Relaxed point defects in SrSiO3 (C2/c)

Each is one defect in a periodic cell, named by the atoms that it adds and removes. Nearby atoms may have rearranged, and its site needn't be the most stable one. Unless it was free, the lattice is the bulk crystal's, which may come from another functional.

O in place of one Sr atom (O55Si18Sr17, charge -3, atomic moments summing to 0.9 μB), loosely relaxed in r2SCAN:
90
Lattice="-4.0086 0 10.1278 12.3456 0 -0.0034 6.1728 10.7283 -0.0017" pbc="T T T"
Sr 5.039 5.268 0.011
Sr 9.232 5.379 0.045
Sr 11.317 8.882 0.029
Sr 15.406 8.942 0.018
Sr 11.295 1.716 0.12
Sr 2.985 1.757 0.067
Sr 7.251 1.861 0.059
Sr 7.241 9.085 0.092
O 13.393 3.031 1.016
O 9.371 9.894 0.993
O 7.264 6.436 1.075
O 11.292 6.718 1.119
O 13.443 10.058 1.086
O 17.377 10.215 1.13
O 9.182 2.894 1.188
O 5.196 3.136 1.162
O 15.257 6.377 1.193
O 1.719 0.193 2.084
O 3.86 1.386 2.544
O 6.506 1.357 2.539
Si 12.881 3.333 2.511
O 9.995 4.97 2.536
O 12.632 5.001 2.527
Si 11.307 5.989 2.536
O 5.116 6.148 2.546
Si 6.657 6.799 2.507
O 6.411 8.439 2.485
O 16.115 8.437 2.491
Si 5.095 9.472 2.544
Si 12.79 10.413 2.515
Si 9.528 10.491 2.54
Si 5.178 2.371 2.563
O 11.347 2.703 2.609
Si 9.796 3.296 2.621
Si 3.572 6.792 2.587
O 11.253 9.845 2.563
O 1.431 3.103 3.793
O 7.325 6.428 3.9
O 11.313 6.734 3.94
O 13.502 10.016 3.893
O 5.208 3.111 3.973
O 8.996 3.065 3.964
O 2.996 6.471 4.038
O 5.088 10.12 3.978
O 9.258 10.05 4.087
Sr 11.364 8.918 5.024
Sr 3.005 1.835 5.065
Sr 7.286 1.769 5.086
Sr 5.229 5.287 5.076
Sr 13.383 5.308 5.073
Sr 9.253 5.422 5.104
Sr 15.436 9.059 5.087
Sr 7.146 9.169 5.057
O 1.089 0.668 6.235
O 5.314 0.694 6.173
O 3.132 4.026 6.225
O 11.441 4.465 6.235
O 9.272 7.64 6.202
O 5.309 7.818 6.169
O 9.019 0.355 6.32
O 7.082 4.261 6.286
O 13.285 7.827 6.263
Si 4.732 0.313 7.604
Si 9.279 1.209 7.62
O 10.58 2.226 7.553
Si 10.841 3.86 7.568
Si 3.155 4.775 7.625
O 4.473 5.793 7.598
Si 4.697 7.453 7.593
O 3.151 8.085 7.65
Si 9.333 8.371 7.607
O 10.662 9.385 7.587
Si 1.647 0.343 7.674
O 3.206 0.966 7.719
O 7.954 2.243 7.705
Si 7.746 3.887 7.685
O 9.285 4.516 7.653
O 1.834 5.793 7.651
Si 1.603 7.453 7.661
O 8.03 9.401 7.71
O 5.421 0.637 9.007
O 3.186 4.038 9.035
O -0.852 4.183 9.006
O 9.396 7.609 9.008
O 5.375 7.798 8.99
O -2.994 0.504 9.065
O 1.005 0.733 9.082
O 7.124 4.285 9.099
O 0.979 7.793 9.092
Sr 9.361 5.409 10.122

O in place of one Sr atom (O55Si18Sr17, charge +1, atomic moments summing to 0.9 μB), loosely relaxed in r2SCAN:
90
Lattice="-4.0086 0 10.1278 12.3456 0 -0.0034 6.1728 10.7283 -0.0017" pbc="T T T"
Sr 5.145 5.302 0.042
O 2.617 2.98 0.36
O 13.514 3.059 0.801
O 7.272 6.463 1.048
O 13.492 10.048 1.044
O 15.28 6.455 1.138
O 17.435 10.252 1.139
O 9.181 2.855 1.158
O 5.354 3.212 1.188
O 11.316 6.791 1.162
O 9.095 9.878 1.28
O 11.504 2.685 2.318
Si 12.986 3.384 2.422
O 12.731 5.002 2.412
O 6.518 1.326 2.521
O 3.874 1.355 2.508
Si 5.199 2.354 2.508
Si 9.914 3.266 2.502
O 10.079 4.924 2.486
Si 11.363 5.982 2.529
O 5.139 6.193 2.532
Si 6.682 6.832 2.486
O 6.458 8.483 2.513
Si 5.131 9.498 2.539
O 11.352 9.785 2.537
Si 12.901 10.401 2.482
Si 3.584 6.822 2.555
O 16.158 8.478 2.557
Si 9.816 10.443 2.577
O 1.355 2.96 3.754
O 5.202 3.072 3.942
O 7.376 6.452 3.871
O 13.568 10.01 3.876
O 9.42 2.894 3.978
O 2.976 6.445 3.983
O 11.39 6.598 3.996
O 9.224 10.128 4.036
O 5.182 10.238 3.951
Sr 7.313 1.784 4.989
Sr 5.233 5.293 5.049
Sr 7.247 8.922 5.025
Sr 11.468 8.858 5.035
Sr -0.964 1.647 5.093
Sr 3.143 1.884 5.055
Sr 9.245 5.425 5.053
Sr 15.425 8.959 5.072
Sr 1.094 5.347 5.152
O 9.26 0.473 6.099
O 5.402 0.675 6.101
O 5.314 7.804 6.112
O 0.961 0.747 6.213
O 3.155 4.047 6.181
O 7.204 4.3 6.199
O 9.313 7.582 6.154
O 13.308 7.771 6.239
O 11.786 4.106 6.637
Si 4.741 0.297 7.502
O 3.21 0.956 7.486
Si 9.339 8.391 7.524
O 8.023 9.404 7.487
O 10.678 9.375 7.476
Si 1.667 0.329 7.578
Si 9.196 1.083 7.575
O 7.955 2.217 7.568
Si 7.789 3.867 7.619
O 9.387 4.425 7.643
Si 3.193 4.767 7.602
O 4.513 5.786 7.567
Si 4.72 7.445 7.55
O 3.169 8.065 7.596
O -1.775 2.014 7.693
O 1.863 5.774 7.653
Si 1.628 7.431 7.653
Si 10.811 3.602 7.763
O 8.95 0.224 8.868
O 5.331 0.633 8.941
O 3.235 4.032 9.011
O 7.187 4.279 9.038
O 9.345 7.723 8.967
O 5.385 7.814 8.95
O 1.167 0.639 9.06
O 1 7.768 9.079
O -1.121 3.981 9.421
Sr 7.2 1.627 10.044
Sr 3.227 1.851 10.12
Sr 5.228 5.377 10.117
Sr 9.234 5.671 10.07
Sr 3.217 8.998 10.121
Sr 7.196 8.99 10.106
Sr 11.426 8.955 10.105

O in place of one Si atom (O55Si17Sr18, charge -2), loosely relaxed in r2SCAN:
90
Lattice="-4.0086 0 10.1278 12.3456 0 -0.0034 6.1728 10.7283 -0.0017" pbc="T T T"
Sr 15.416 8.927 0.002
Sr 11.248 1.752 0.051
Sr 11.275 8.866 0.058
Sr 9.332 5.404 0.248
Sr 13.322 5.391 0.277
O 13.42 2.673 0.974
O 7.267 6.541 1.047
O 5.147 3.133 1.123
O 15.341 6.52 1.147
O 13.474 10.068 1.061
O 17.493 10.268 1.114
O 9.149 2.616 1.168
O 9.11 10.067 1.178
O 11.323 6.724 1.284
O 3.833 1.39 2.541
O 6.49 1.377 2.514
Si 5.165 2.392 2.532
O 11.334 2.772 2.515
Si 12.986 3.113 2.479
O 9.509 4.801 2.536
O 5.16 6.217 2.54
Si 6.697 6.872 2.5
O 12.023 7.148 2.505
O 6.483 8.53 2.514
O 16.18 8.531 2.526
Si 5.159 9.539 2.531
O 11.321 9.864 2.525
Si 12.878 10.451 2.492
Si 9.713 3.218 2.565
O 13.285 4.674 2.618
Si 3.624 6.873 2.571
Si 9.772 10.469 2.569
O 1.163 2.323 3.786
O 11.356 6.779 3.763
O 5.192 3.125 3.946
O 7.326 6.535 3.924
O 13.533 10.056 3.889
O 9.221 2.669 4.011
O 3.059 6.572 4.033
O 9.195 10.083 4.007
O 5.166 10.236 3.96
Sr 9.351 5.427 4.832
Sr 13.334 5.471 4.843
Sr -0.946 1.726 4.988
Sr 11.395 8.908 5.017
Sr 3.064 1.839 5.089
Sr 7.259 1.8 5.087
Sr 5.243 5.31 5.075
Sr 7.246 8.943 5.064
Sr 15.441 9.031 5.07
O 5.295 0.618 6.12
O 11.498 4.287 6.107
O 9.24 0.458 6.196
O 3.145 4.037 6.178
O 7.126 4.242 6.234
O 9.339 7.581 6.168
O 5.333 7.821 6.174
O 13.3 7.861 6.209
O 0.914 0.608 6.275
O 10.65 2.242 7.521
Si 10.878 3.909 7.534
Si 4.699 0.25 7.554
O 3.15 0.883 7.596
Si 9.33 1.224 7.587
Si 7.809 3.925 7.645
O 9.347 4.547 7.593
Si 3.145 4.783 7.587
O 1.828 5.811 7.593
O 4.473 5.795 7.58
Si 4.708 7.44 7.593
Si 1.613 7.458 7.61
O 3.163 8.092 7.598
Si 9.339 8.285 7.599
O 8.015 9.31 7.623
O 10.654 9.323 7.58
Si 1.606 0.235 7.654
O 8.017 2.254 7.658
O 5.372 0.628 8.942
O -0.768 4.218 8.94
O -2.936 0.443 8.972
O 3.135 4.033 8.993
O 9.356 7.566 9.021
O 0.996 7.829 9.036
O 5.364 7.823 8.998
O 1.021 0.592 9.095
O 7.174 4.306 9.063
Sr -0.939 1.792 10.089
Sr 3.239 1.847 10.107
Sr 1.075 5.311 10.117
Sr 3.219 9.025 10.118

O in place of one Si atom (O55Si17Sr18, charge -4), loosely relaxed in r2SCAN:
90
Lattice="-4.0086 0 10.1278 12.3456 0 -0.0034 6.1728 10.7283 -0.0017" pbc="T T T"
Sr 3.058 1.777 0.021
Sr 7.271 1.867 0.011
Sr 5.075 5.327 0.014
Sr 11.214 8.885 0.041
Sr 7.203 9.017 0.045
Sr 15.473 8.977 0.041
Sr 11.278 1.702 0.126
Sr 13.322 5.486 0.144
Sr 9.394 5.387 0.172
O 11.328 6.672 0.811
O 1.12 2.627 1.096
O 5.14 3.137 1.143
O 7.283 6.558 1.076
O 13.473 10.085 1.079
O 15.395 6.518 1.176
O 9.08 10.109 1.239
O 17.518 10.23 1.175
O 9.162 2.373 1.317
O 6.471 1.379 2.538
Si 12.98 3.244 2.515
O 9.412 4.721 2.493
O 13.195 4.818 2.507
Si 6.729 6.854 2.541
Si 12.869 10.454 2.506
O 3.842 1.402 2.605
Si 5.165 2.412 2.557
O 11.355 2.795 2.567
Si 9.71 3.163 2.618
O 5.19 6.201 2.59
Si 3.648 6.846 2.613
O 6.509 8.515 2.59
O 16.21 8.512 2.598
Si 5.188 9.52 2.598
O 11.314 9.845 2.553
Si 9.771 10.48 2.621
O 1.185 2.622 3.917
O 5.208 3.177 3.948
O 13.551 10.071 3.891
O 7.35 6.521 3.966
O 9.169 10.117 4.049
O 5.201 10.255 4.002
O 9.285 2.648 4.1
O 3.061 6.534 4.061
O 11.321 6.698 4.316
Sr 13.19 5.502 4.832
Sr 9.458 5.47 4.856
Sr -0.898 1.751 5.048
Sr 11.364 8.795 4.996
Sr 7.283 1.802 5.082
Sr 3.095 1.924 5.14
Sr 7.281 8.915 5.147
Sr 15.403 8.983 5.07
Sr 5.285 5.335 5.158
O 5.301 0.835 6.14
O 9.37 0.354 6.224
O 11.453 4.171 6.191
O 9.173 7.616 6.246
O 5.319 7.83 6.174
O 0.972 0.585 6.316
O 3.32 4.075 6.294
O 7.074 4.169 6.298
O 13.274 7.902 6.252
O 10.677 9.432 7.4
Si 4.73 0.334 7.536
O 8.029 2.112 7.543
O 3.107 8.137 7.53
O 3.177 0.97 7.649
Si 9.354 1.127 7.609
O -1.682 2.158 7.632
Si 10.836 3.83 7.617
O 1.845 5.823 7.622
Si 1.595 7.473 7.625
Si 4.672 7.581 7.615
Si 9.424 8.345 7.632
Si 1.655 0.281 7.721
Si 7.744 3.761 7.686
O 9.281 4.416 7.739
Si 3.205 4.853 7.674
O 4.49 5.926 7.753
O 8.099 9.37 7.808
O -2.987 0.409 9.03
O 5.4 0.602 8.955
O -0.776 4.184 8.995
O 9.791 7.647 9.001
O 5.189 8.247 8.951
O 1.037 0.706 9.127
O 7.026 3.892 9.095
O 3.158 4.084 9.071
O 1.024 7.826 9.077
O 7.298 6.626 9.426

O in place of one Si atom (O55Si17Sr18, charge -6), loosely relaxed in r2SCAN:
90
Lattice="-4.0086 0 10.1278 12.3456 0 -0.0034 6.1728 10.7283 -0.0017" pbc="T T T"
Sr 7.223 1.893 0.018
Sr 15.41 8.988 0.036
Sr 11.303 1.623 0.071
Sr 11.327 8.762 0.099
Sr 7.407 8.961 0.141
Sr 3.097 1.789 0.208
Sr 13.196 5.422 0.212
O 11.222 6.589 0.772
O 7.29 6.49 1.002
O 13.396 2.776 1.058
O 5.446 3.289 1.132
O 13.397 9.991 1.083
O 17.535 10.153 1.097
O 15.254 6.484 1.208
O 9.185 10.254 1.177
O 9.145 1.707 1.392
O 9.313 4.242 1.997
O 5.159 6.206 2.445
O 6.351 1.313 2.472
Si 5.191 2.534 2.531
O 11.294 2.496 2.515
Si 9.62 2.757 2.507
Si 12.808 3.197 2.507
Si 6.743 6.803 2.47
O 6.45 8.455 2.539
Si 5.156 9.485 2.54
Si 12.788 10.417 2.507
O 3.726 1.923 2.552
O 12.677 4.789 2.58
Si 3.628 6.83 2.586
O 16.155 8.499 2.551
Si 9.608 9.678 2.63
O 11.304 9.686 2.608
O 9.172 8.146 2.679
Sr 10.463 6.141 3.042
O 1.097 2.688 3.908
O 5.488 3.241 3.944
O 7.301 6.381 3.887
O 13.542 10.127 3.887
O 5.171 10.237 3.932
O 9.247 2.477 4.043
O 9.175 10.315 4.049
O 3.13 6.484 4.06
O 12.021 6.902 4.498
Sr 3.106 1.85 4.913
Sr 1.072 5.21 4.924
Sr 7.453 8.783 4.949
Sr -0.932 1.7 5.089
Sr 7.241 1.828 5.082
Sr 5.401 5.321 5.079
Sr 15.378 9.022 5.052
Sr 11.468 8.92 5.162
O 5.277 0.741 6.125
O 5.357 7.884 6.109
O 3.193 4.084 6.154
O 9.304 7.76 6.191
O 9.444 0.345 6.281
O 0.948 0.59 6.265
O 11.671 4.01 6.28
O 6.968 4.072 6.392
O 13.396 8.428 6.532
Si 3.16 4.887 7.521
O 4.511 5.878 7.541
O 1.876 5.979 7.471
Si 4.768 7.532 7.544
Si 4.695 0.365 7.553
O 3.15 0.979 7.617
O 8.055 2.085 7.624
Si 10.896 3.8 7.645
Si 9.366 8.387 7.633
O 10.667 9.444 7.646
Si 1.611 0.313 7.677
Si 9.389 1.096 7.678
O -1.67 2.132 7.746
Si 7.811 3.747 7.687
O 9.337 4.387 7.676
Si 1.681 7.634 7.728
O 3.257 8.169 7.711
O 8.042 9.398 7.784
O 5.401 0.738 8.919
O 3.129 4.135 8.924
O 5.458 7.904 8.918
O -0.797 4.218 9.05
O 9.491 7.601 9.01
O -2.999 0.336 9.077
O 1.018 0.773 9.082
O 7.173 4.028 9.128
O 1.093 7.791 9.208
Sr 5.362 5.462 10.045
Sr 1.084 5.342 10.098

O in place of one Si atom (O55Si17Sr18, charge -1, atomic moments summing to 0.9 μB), loosely relaxed in r2SCAN:
90
Lattice="-4.0086 0 10.1278 12.3456 0 -0.0034 6.1728 10.7283 -0.0017" pbc="T T T"
Sr 15.428 8.922 0.004
Sr 11.27 1.738 0.07
Sr 13.411 5.355 0.139
Sr 9.241 5.288 0.2
O 13.463 2.713 1.04
O 7.267 6.509 1.047
O 5.146 3.106 1.118
O 15.334 6.517 1.142
O 13.47 10.055 1.056
O 17.482 10.247 1.112
O 9.153 2.7 1.17
O 9.132 10.044 1.164
O 11.229 6.887 1.363
O 3.84 1.354 2.543
O 6.486 1.35 2.519
Si 5.163 2.37 2.53
O 11.345 2.714 2.529
Si 12.945 3.241 2.485
O 13.07 4.835 2.515
O 9.665 4.855 2.546
O 5.155 6.202 2.533
Si 6.693 6.852 2.494
O 11.952 7.061 2.517
O 6.484 8.51 2.507
Si 5.161 9.524 2.532
O 11.331 9.802 2.529
Si 12.879 10.425 2.493
Si 9.751 3.257 2.572
Si 3.62 6.856 2.569
O 16.18 8.514 2.552
Si 9.786 10.43 2.566
O 11.268 6.893 3.694
O 1.18 2.676 3.895
O 5.185 3.108 3.941
O 7.324 6.508 3.917
O 13.534 10.034 3.893
O 9.216 2.735 4.014
O 3.042 6.52 4.018
O 9.196 10.066 4.004
O 5.19 10.243 3.951
Sr 1.098 5.267 4.893
Sr 9.271 5.369 4.891
Sr -0.941 1.734 4.993
Sr 3.076 1.83 5.071
Sr 7.267 1.797 5.079
Sr 5.24 5.299 5.067
Sr 7.247 8.923 5.053
Sr 11.435 8.97 5.113
Sr 15.45 9.006 5.083
O 5.319 0.615 6.144
O 11.489 4.291 6.109
O 9.251 0.458 6.196
O 0.949 0.641 6.226
O 3.134 4.02 6.186
O 7.122 4.236 6.234
O 9.374 7.579 6.163
O 5.335 7.807 6.169
O 13.308 7.816 6.202
O 10.651 2.242 7.526
Si 10.87 3.908 7.534
Si 1.621 0.262 7.612
Si 4.706 0.268 7.578
O 3.162 0.908 7.595
Si 9.33 1.22 7.591
Si 7.795 3.911 7.648
O 9.334 4.54 7.591
Si 3.161 4.764 7.598
O 1.837 5.779 7.618
O 4.486 5.773 7.575
Si 1.615 7.427 7.61
Si 4.715 7.42 7.59
O 3.167 8.063 7.603
Si 9.342 8.294 7.59
O 8.024 9.332 7.579
O 10.655 9.338 7.603
O 8.012 2.246 7.66
O -2.939 0.452 8.986
O 1.009 0.604 9.049
O 5.37 0.647 8.969
O 3.181 4.019 9.008
O -0.805 4.234 8.953
O 9.317 7.575 9.013
O 0.994 7.81 9.032
O 5.373 7.798 8.997
O 7.182 4.299 9.074
Sr -0.941 1.786 10.103
Sr 3.252 1.836 10.124
Sr 1.077 5.298 10.125
Sr 3.216 9.006 10.111
Sr 7.236 8.967 10.075

O in place of one Si atom (O55Si17Sr18, charge -3, atomic moments summing to 0.9 μB), loosely relaxed in r2SCAN:
90
Lattice="-4.0086 0 10.1278 12.3456 0 -0.0034 6.1728 10.7283 -0.0017" pbc="T T T"
Sr 15.399 8.918 0.006
Sr 7.243 9.001 0.014
Sr 11.243 1.743 0.051
Sr 11.264 8.88 0.08
Sr 9.271 5.301 0.176
Sr 13.354 5.38 0.265
O 11.262 6.577 0.816
O 13.413 2.621 0.989
O 5.139 3.151 1.129
O 7.266 6.527 1.056
O 15.381 6.504 1.146
O 13.486 10.129 1.06
O 17.489 10.264 1.125
O 9.149 2.65 1.155
O 9.122 10.061 1.198
O 12.171 7.193 1.685
O 3.833 1.396 2.543
O 6.483 1.402 2.526
Si 5.156 2.409 2.537
O 11.332 2.771 2.511
Si 12.987 3.099 2.484
O 9.537 4.83 2.511
Si 6.705 6.862 2.512
O 6.485 8.523 2.517
O 16.183 8.521 2.53
Si 5.16 9.532 2.537
O 11.334 9.878 2.55
Si 12.886 10.475 2.498
Si 9.721 3.246 2.557
O 13.31 4.654 2.601
O 5.17 6.208 2.563
Si 3.633 6.861 2.581
Si 9.781 10.474 2.589
O 1.155 2.297 3.787
O 5.17 3.143 3.946
O 7.336 6.539 3.934
O 13.568 10.087 3.88
O 9.219 2.669 3.986
O 3.055 6.565 4.036
O 9.184 10.102 4.018
O 5.167 10.232 3.963
O 11.358 6.744 4.251
Sr 9.447 5.499 4.842
Sr 13.248 5.521 4.833
Sr -0.948 1.736 4.995
Sr 11.393 8.86 5.022
Sr 7.262 1.804 5.084
Sr 3.059 1.86 5.1
Sr 5.253 5.314 5.096
Sr 7.253 8.94 5.086
Sr 15.429 9.007 5.072
O 5.289 0.691 6.142
O 11.522 4.182 6.14
O 9.289 0.437 6.188
O 3.186 4.031 6.209
O 9.195 7.626 6.206
O 5.325 7.822 6.169
O 0.907 0.614 6.298
O 7.071 4.174 6.251
O 13.338 7.953 6.255
Si 4.691 0.278 7.558
O 3.141 0.917 7.611
Si 9.338 1.176 7.595
O -1.694 2.197 7.587
O 8.02 2.191 7.635
Si 7.791 3.859 7.637
Si 10.868 3.863 7.556
O 9.328 4.491 7.581
Si 3.147 4.804 7.596
O 1.833 5.834 7.595
O 4.477 5.818 7.609
Si 1.625 7.487 7.635
Si 4.712 7.467 7.601
O 3.173 8.111 7.627
Si 9.314 8.323 7.624
O 10.633 9.355 7.551
Si 1.597 0.274 7.686
O 7.998 9.355 7.718
O -2.951 0.393 8.979
O 5.358 0.624 8.959
O 3.132 4.061 9.01
O -0.799 4.211 8.965
O 9.418 7.589 9.029
O 5.358 7.881 8.991
O 1.019 0.671 9.118
O 7.154 4.193 9.059
O 1.008 7.828 9.07
Sr -0.949 1.784 10.112
Sr 3.233 1.855 10.116
Sr 1.057 5.324 10.119

O in place of one Si atom (O55Si17Sr18, charge -5, atomic moments summing to 0.8 μB), loosely relaxed in r2SCAN:
90
Lattice="-4.0086 0 10.1278 12.3456 0 -0.0034 6.1728 10.7283 -0.0017" pbc="T T T"
Sr 7.209 1.853 0.027
Sr 15.396 8.946 0.048
Sr 11.297 1.657 0.098
Sr 11.297 8.792 0.052
Sr 7.325 8.974 0.075
Sr 3.065 1.759 0.196
Sr 13.17 5.448 0.229
O 11.19 6.641 0.846
O 7.299 6.522 0.991
O 13.406 2.862 1.098
O 5.413 3.264 1.12
O 13.412 9.986 1.096
O 17.498 10.146 1.092
O 15.248 6.471 1.203
O 9.124 10.167 1.213
O 9.144 1.87 1.37
O 9.37 4.361 2.108
O 5.165 6.198 2.414
O 6.347 1.308 2.465
O 3.712 1.86 2.529
Si 5.162 2.507 2.519
Si 9.634 2.843 2.543
Si 12.811 3.258 2.548
Si 6.739 6.81 2.461
O 6.453 8.466 2.535
Si 5.144 9.479 2.541
Si 12.783 10.415 2.51
O 11.307 2.543 2.552
Si 3.632 6.803 2.581
O 16.152 8.473 2.565
O 11.3 9.676 2.588
O 12.666 4.856 2.671
Si 9.603 9.665 2.67
O 9.205 8.138 2.884
Sr 10.507 6.173 3.108
O 1.121 2.751 3.944
O 5.431 3.215 3.94
O 7.285 6.376 3.879
O 13.503 10.145 3.915
O 5.141 10.245 3.924
O 9.244 2.499 4.06
O 3.153 6.423 4.054
O 9.236 10.332 4.101
O 12.436 7.138 4.253
Sr 3.13 1.851 4.914
Sr 7.494 8.736 4.945
Sr 1.186 5.122 4.99
Sr 15.356 8.999 5.024
Sr -0.941 1.692 5.085
Sr 7.238 1.863 5.086
Sr 5.407 5.315 5.07
Sr 11.414 9.085 5.151
O 5.353 7.872 6.096
O 0.951 0.604 6.249
O 5.302 0.715 6.162
O 3.215 4.046 6.186
O 11.632 4.13 6.24
O 9.448 7.731 6.157
O 9.366 0.322 6.292
O 6.955 4.088 6.407
O 13.274 8.063 6.363
O 1.881 5.857 7.549
Si 4.727 7.532 7.517
Si 4.698 0.365 7.593
O 3.146 0.955 7.625
O 8.043 2.113 7.647
O -1.678 2.161 7.638
Si 10.88 3.836 7.612
Si 3.213 4.827 7.569
O 4.512 5.873 7.552
O 3.177 8.133 7.589
Si 9.409 8.361 7.608
Si 1.61 0.276 7.65
Si 9.376 1.125 7.662
Si 7.801 3.776 7.703
O 9.324 4.42 7.681
Si 1.634 7.509 7.667
O 8.064 9.354 7.686
O 10.696 9.438 7.66
O 5.367 7.949 8.905
O 5.394 0.739 8.959
O 3.218 4.079 8.969
O -0.791 4.193 9.022
O 9.475 7.584 8.991
O -2.958 0.4 9.085
O 0.996 0.669 9.07
O 1.05 7.788 9.127
O 7.179 4.067 9.15
Sr 1.073 5.312 10.098
Sr 5.348 5.469 10.077

O in place of one Si atom (O55Si17Sr18, charge +1, atomic moments summing to 0.9 μB), loosely relaxed in r2SCAN:
90
Lattice="-4.0086 0 10.1278 12.3456 0 -0.0034 6.1728 10.7283 -0.0017" pbc="T T T"
Sr 11.272 1.723 0.008
Sr 5.1 5.295 0.021
Sr 15.434 8.944 0.019
O 13.497 2.827 1.06
O 5.142 3.097 1.119
O 7.299 6.498 1.054
O 13.473 10.06 1.055
O 17.486 10.277 1.124
O 9.127 2.816 1.169
O 15.325 6.495 1.158
O 9.145 10.044 1.163
O 11.286 6.79 1.423
O 6.491 1.348 2.518
Si 5.167 2.367 2.535
O 11.339 2.959 2.529
Si 12.962 3.278 2.492
O 13.132 4.949 2.501
O 9.547 4.954 2.549
O 11.329 6.074 2.546
O 5.166 6.212 2.535
Si 6.707 6.856 2.494
O 6.487 8.512 2.511
Si 5.167 9.533 2.535
O 11.34 9.784 2.535
Si 12.884 10.421 2.496
O 3.843 1.348 2.552
Si 9.716 3.282 2.576
Si 3.626 6.856 2.576
O 16.191 8.513 2.555
Si 9.795 10.421 2.572
O 11.357 6.755 3.7
O 1.197 2.814 3.906
O 7.352 6.495 3.909
O 13.536 10.044 3.903
O 5.194 10.278 3.942
O 9.189 2.835 4.013
O 5.191 3.098 3.951
O 3.032 6.498 4.015
O 9.205 10.061 4.011
Sr 5.233 5.297 5.049
Sr 7.246 8.943 5.047
Sr -0.939 1.724 5.064
Sr 3.109 1.827 5.08
Sr 7.239 1.773 5.086
Sr 1.153 5.3 5.079
Sr 9.175 5.392 5.09
Sr 11.436 8.976 5.097
Sr 15.446 9.009 5.076
O 5.314 0.608 6.146
O 11.471 4.277 6.098
O 5.327 7.808 6.148
O 9.285 0.475 6.19
O 0.957 0.674 6.222
O 3.126 4.025 6.185
O 9.381 7.592 6.18
O 13.289 7.783 6.209
O 7.125 4.261 6.257
Si 10.883 3.891 7.534
Si 1.621 0.279 7.611
Si 4.704 0.279 7.587
O 3.163 0.921 7.599
Si 9.334 1.215 7.598
O -1.686 2.235 7.552
O 8.011 2.238 7.648
O 9.337 4.525 7.596
Si 3.161 4.763 7.597
O 1.84 5.779 7.619
O 4.484 5.779 7.578
Si 1.611 7.436 7.625
Si 4.713 7.436 7.571
O 3.162 8.071 7.599
Si 9.335 8.325 7.598
O 8.016 9.351 7.573
O 10.655 9.351 7.623
Si 7.789 3.895 7.661
O -0.8 4.257 8.944
O -2.964 0.475 9.01
O 5.367 0.674 8.977
O 3.198 4.025 9.009
O 9.287 7.591 9.016
O 0.997 7.807 9.049
O 5.381 7.781 8.985
O 1.011 0.607 9.053
O 7.205 4.283 9.099
Sr -0.912 1.771 10.111
Sr 3.213 1.827 10.118
Sr 5.168 5.301 10.114
Sr 9.499 5.392 10.099
Sr 3.225 9.009 10.118
Sr 7.234 8.977 10.097

Sr in place of one O atom (O53Si18Sr19, charge +2), loosely relaxed in r2SCAN:
90
Lattice="-4.0086 0 10.1278 12.3456 0 -0.0034 6.1728 10.7283 -0.0017" pbc="T T T"
Sr 9.265 5.408 0.042
Sr 13.345 5.428 0.001
Sr 11.273 8.849 0.047
Sr 7.346 1.793 0.076
Sr 5.038 5.34 0.096
Sr 2.995 1.701 0.192
O 7.251 6.424 1.016
O 9.149 2.946 1.138
O 13.466 2.962 1.073
O 5.163 3.081 1.091
O 11.3 6.698 1.15
O 13.482 10.069 1.071
O 17.493 10.285 1.096
O 15.277 6.427 1.16
O 9.146 10.013 1.202
Si 6.685 6.833 2.449
O 6.486 8.486 2.433
O 6.514 1.346 2.529
Si 5.198 2.366 2.515
O 11.326 2.664 2.526
Si 12.874 3.301 2.513
O 12.645 4.955 2.546
O 5.132 6.211 2.531
O 16.164 8.503 2.481
Si 5.159 9.495 2.482
Si 12.902 10.413 2.521
O 3.883 1.321 2.559
Si 9.779 3.301 2.556
O 9.988 4.956 2.562
Si 11.315 5.961 2.561
Si 3.585 6.856 2.557
O 11.362 9.757 2.568
Si 9.82 10.387 2.597
O 1.201 2.909 3.909
O 5.183 3.12 3.918
O 7.355 6.482 3.856
O 13.573 10.059 3.921
O 5.199 10.175 3.923
O 9.16 2.919 3.974
O 2.992 6.525 4.002
O 11.341 6.67 3.988
O 9.199 10.071 4.031
Sr 11.346 1.638 4.872
Sr 3.171 1.827 4.977
Sr 5.234 5.327 5.004
Sr 13.39 5.469 4.999
Sr 7.256 8.863 4.992
Sr 7.249 1.792 5.082
Sr 9.195 5.416 5.058
Sr 11.413 8.875 5.08
Sr 15.466 9.053 5.098
O 5.289 0.657 6.122
O 5.316 7.821 6.127
O 9.433 0.613 6.199
O 11.524 3.847 6.238
O 3.049 4.023 6.226
O 7.078 4.3 6.214
O 9.29 7.589 6.175
O 13.296 7.81 6.236
O 0.924 0.778 6.279
Si 1.607 0.207 7.615
Si 4.691 0.289 7.553
O 3.126 0.912 7.588
Si 9.403 1.42 7.59
O 7.92 2.25 7.607
Sr 1.112 2.969 7.606
Si 10.624 3.554 7.568
Si 7.705 3.913 7.625
O 9.284 4.537 7.587
Si 3.218 4.841 7.598
O 1.837 5.788 7.634
O 4.525 5.805 7.593
Si 1.611 7.459 7.645
Si 4.725 7.483 7.565
O 3.162 8.081 7.6
Si 9.318 8.316 7.587
O 7.958 9.32 7.596
O 10.616 9.365 7.566
O -0.82 3.85 8.902
O 3.087 3.967 8.933
O -2.871 0.621 8.989
O 5.34 0.661 8.961
O 0.967 0.754 8.984
O 9.337 7.608 9.01
O 5.369 7.851 8.971
O 7.139 4.287 9.066
O 1 7.806 9.074
Sr 7.252 1.751 10.111
Sr 11.402 8.94 10.107
Sr 3.224 9.066 10.073
